Relaxed structures: P-3m1 Ag2F(10-10) on I-4 ZnIn2Se4(100)

4 cells of Ag2F(10-10) on 1 of ZnIn2Se4(100), with [0001] along [010]; the film is strained by −0.2% and −2.8% in the plane and +1.9% along its normal. The learned potential PET-MAD placed the film on the substrate, for up to three pairs of terminations. DFT then relaxed up to 6 Å on each side of the interface, with the rest of the substrate held and the rest of the film rigid, and the same atoms of each slab alone.

The interface (40 Ag, 20 F, 16 In, 32 Se and 8 Zn atoms), relaxed in r2SCAN+rVV10:
116
Lattice="5.7044 0 0 0 11.5475 0 0 0 50.4" pbc="T T F"
Se 1.536 7.035 7.305
Se 4.326 10.201 7.256
In 0.022 8.534 8.62
Zn 2.514 6.176 9.214
In 3.219 11.057 9.304
Se 1.354 4.264 10.179
Se 4.468 1.53 10.301
Se 4.177 7.357 10.452
Se 1.326 9.952 10.551
Zn 0.011 0.024 11.837
In 2.836 2.9 11.821
In 5.69 5.774 11.824
Se 4.202 10.03 13.051
Se 1.624 7.292 13.172
Se 1.229 1.518 13.324
Se 4.354 4.256 13.446
In 2.852 0 14.674
Zn 2.852 5.774 14.674
In 0 8.661 14.674
Se 1.35 4.256 15.903
Se 4.476 1.518 16.025
Se 4.081 7.292 16.177
Se 1.502 10.03 16.298
Zn 0 0 17.527
In 2.852 2.887 17.527
In 0 5.774 17.527
Se 4.202 10.03 18.755
Se 1.624 7.292 18.877
Se 1.229 1.518 19.029
Se 4.354 4.256 19.15
In 2.852 0 20.379
Zn 2.852 5.774 20.379
In 0 8.661 20.379
Se 1.35 4.256 21.608
Se 4.476 1.518 21.729
Se 4.081 7.292 21.881
Se 1.502 10.03 22.002
Zn 0 0 23.231
In 2.852 2.887 23.231
In 0 5.774 23.231
Se 4.202 10.03 24.46
Se 1.624 7.292 24.581
Se 1.212 1.51 24.728
Se 4.344 4.278 24.846
In 2.809 11.495 26.048
Zn 2.879 5.793 26.141
In 5.636 8.581 26.08
Se 4.435 1.554 27.212
Se 1.278 4.378 27.296
Se 4.123 7.272 27.698
Se 1.386 10.045 27.728
In 2.822 2.883 28.738
Zn 5.567 0.15 28.771
In 0.392 6.082 29.177
Ag 1.947 8.599 29.911
F 4.641 10.635 30.043
Se 1.278 1.397 30.288
Se 4.418 4.23 30.304
Ag 2.747 6.185 30.814
F 4.176 8.105 31.078
Ag 2.72 11.089 31.277
Ag 1.858 3.728 31.543
Ag 0.283 9.743 31.847
Ag 0.326 6.918 31.944
F 3.579 2.045 32.364
Ag 5.513 0.997 32.913
F 4.075 5.936 32.87
Ag 2.583 8.401 32.869
Ag 5.286 3.908 32.997
F 4.143 10.44 33.091
Ag 1.902 5.558 33.784
Ag 1.865 10.931 33.926
Ag 1.917 2.433 33.953
Ag 0.287 8.433 34.46
F 3.799 7.771 34.734
F 3.588 4.023 34.778
F 3.575 0.94 34.863
Ag 5.248 5.779 35.311
Ag 5.29 2.514 35.483
Ag 5.288 11.042 35.451
Ag 1.719 4.088 36.344
Ag 1.904 6.939 36.26
Ag 1.772 1.072 36.426
Ag 1.843 9.723 36.425
F 3.578 2.557 37.254
F 3.578 5.443 37.254
F 3.578 8.33 37.254
F 3.578 11.217 37.254
Ag 5.324 1.165 38.119
Ag 5.324 4.052 38.119
Ag 5.324 6.939 38.119
Ag 5.324 9.826 38.119
Ag 1.848 2.596 39.021
Ag 1.848 5.483 39.021
Ag 1.848 8.37 39.021
Ag 1.848 11.256 39.021
F 3.395 1.158 40.135
F 3.395 4.045 40.135
F 3.395 6.932 40.135
F 3.395 9.819 40.135
Ag 5.285 2.605 40.602
Ag 5.285 5.492 40.602
Ag 5.285 8.379 40.602
Ag 5.285 11.266 40.602
Ag 1.587 1.167 41.909
Ag 1.587 4.053 41.909
Ag 1.587 6.94 41.909
Ag 1.587 9.827 41.909
Ag 4.782 1.159 42.958
Ag 4.782 4.046 42.958
Ag 4.782 6.933 42.958
Ag 4.782 9.82 42.958
F 2.984 2.61 43.133
F 2.984 5.497 43.133
F 2.984 8.383 43.133
F 2.984 11.27 43.133

The slab of I-4 ZnIn2Se4(100) alone (16 In, 32 Se and 8 Zn atoms), relaxed in r2SCAN+rVV10:
56
Lattice="5.7044 0 0 0 11.5475 0 0 0 38.4" pbc="T T F"
Se 4.326 10.201 7.506
Se 1.536 7.035 7.554
In 0.022 8.534 8.87
Zn 2.514 6.176 9.464
In 3.219 11.057 9.554
Se 1.354 4.264 10.429
Se 4.468 1.53 10.551
Se 4.177 7.357 10.702
Se 1.326 9.952 10.8
Zn 0.011 0.024 12.087
In 2.836 2.9 12.07
In 5.69 5.774 12.074
Se 4.202 10.03 13.301
Se 1.624 7.292 13.422
Se 1.229 1.518 13.574
Se 4.354 4.256 13.696
In 2.852 0 14.924
Zn 2.852 5.774 14.924
In 0 8.661 14.924
Se 1.35 4.256 16.153
Se 4.476 1.518 16.274
Se 4.081 7.292 16.426
Se 1.502 10.03 16.548
Zn 0 0 17.776
In 2.852 2.887 17.776
In 0 5.774 17.776
Se 4.202 10.03 19.005
Se 1.624 7.292 19.127
Se 1.229 1.518 19.279
Se 4.354 4.256 19.4
In 2.852 0 20.629
Zn 2.852 5.774 20.629
In 0 8.661 20.629
Se 1.35 4.256 21.857
Se 4.476 1.518 21.979
Se 4.081 7.292 22.131
Se 1.502 10.03 22.252
Zn 0 0 23.481
In 2.852 2.887 23.481
In 0 5.774 23.481
Se 4.202 10.03 24.71
Se 1.624 7.292 24.831
Se 1.232 1.502 24.98
Se 4.351 4.275 25.104
Zn 2.838 5.808 26.331
In 0.011 8.671 26.333
In 2.869 11.541 26.341
Se 1.535 4.168 27.601
Se 4.372 1.601 27.691
Se 4.103 7.301 27.864
Se 1.489 10.039 27.98
Zn 0.335 0.426 28.93
In 5.354 5.267 28.855
In 2.833 2.756 29.557
Se 1.317 1.254 30.852
Se 4.216 4.444 30.897

The strained slab of P-3m1 Ag2F(10-10) alone (40 Ag and 20 F atoms), relaxed in r2SCAN+rVV10:
60
Lattice="5.7044 0 0 0 11.5475 0 0 0 25.6" pbc="T T F"
F 4.26 2.537 6.915
F 4.269 5.422 6.903
F 4.272 8.312 6.899
F 4.263 11.2 6.91
Ag 2.462 1.093 7.125
Ag 2.466 3.984 7.125
Ag 2.476 6.868 7.125
Ag 2.471 9.751 7.125
Ag 5.657 1.095 8.142
Ag 5.66 3.981 8.138
Ag 5.667 6.868 8.127
Ag 5.662 9.756 8.133
Ag 1.946 2.538 9.46
Ag 1.947 5.426 9.461
Ag 1.946 8.31 9.462
Ag 1.946 11.197 9.461
F 3.86 6.872 9.941
F 3.856 9.76 9.947
F 3.851 1.098 9.955
F 3.854 3.985 9.951
Ag 5.393 2.545 11.021
Ag 5.392 5.432 11.02
Ag 5.392 8.318 11.02
Ag 5.392 11.205 11.021
Ag 1.878 1.093 11.957
Ag 1.878 3.98 11.957
Ag 1.878 6.867 11.957
Ag 1.878 9.753 11.957
F 3.627 2.519 12.808
F 3.627 5.406 12.808
F 3.627 8.293 12.808
F 3.627 11.18 12.808
Ag 5.373 1.128 13.673
Ag 5.373 4.015 13.673
Ag 5.373 6.902 13.673
Ag 5.373 9.789 13.673
Ag 1.898 2.558 14.574
Ag 1.898 5.445 14.574
Ag 1.898 8.332 14.574
Ag 1.898 11.219 14.574
F 3.444 1.121 15.689
F 3.444 4.008 15.689
F 3.444 6.895 15.689
F 3.444 9.781 15.689
Ag 5.334 2.568 16.156
Ag 5.334 5.455 16.156
Ag 5.334 8.342 16.156
Ag 5.334 11.229 16.156
Ag 1.636 1.129 17.462
Ag 1.636 4.016 17.462
Ag 1.636 6.903 17.462
Ag 1.636 9.79 17.462
Ag 4.831 1.122 18.512
Ag 4.831 4.009 18.512
Ag 4.831 6.896 18.512
Ag 4.831 9.782 18.512
F 3.033 2.572 18.687
F 3.033 5.459 18.687
F 3.033 8.346 18.687
F 3.033 11.233 18.687
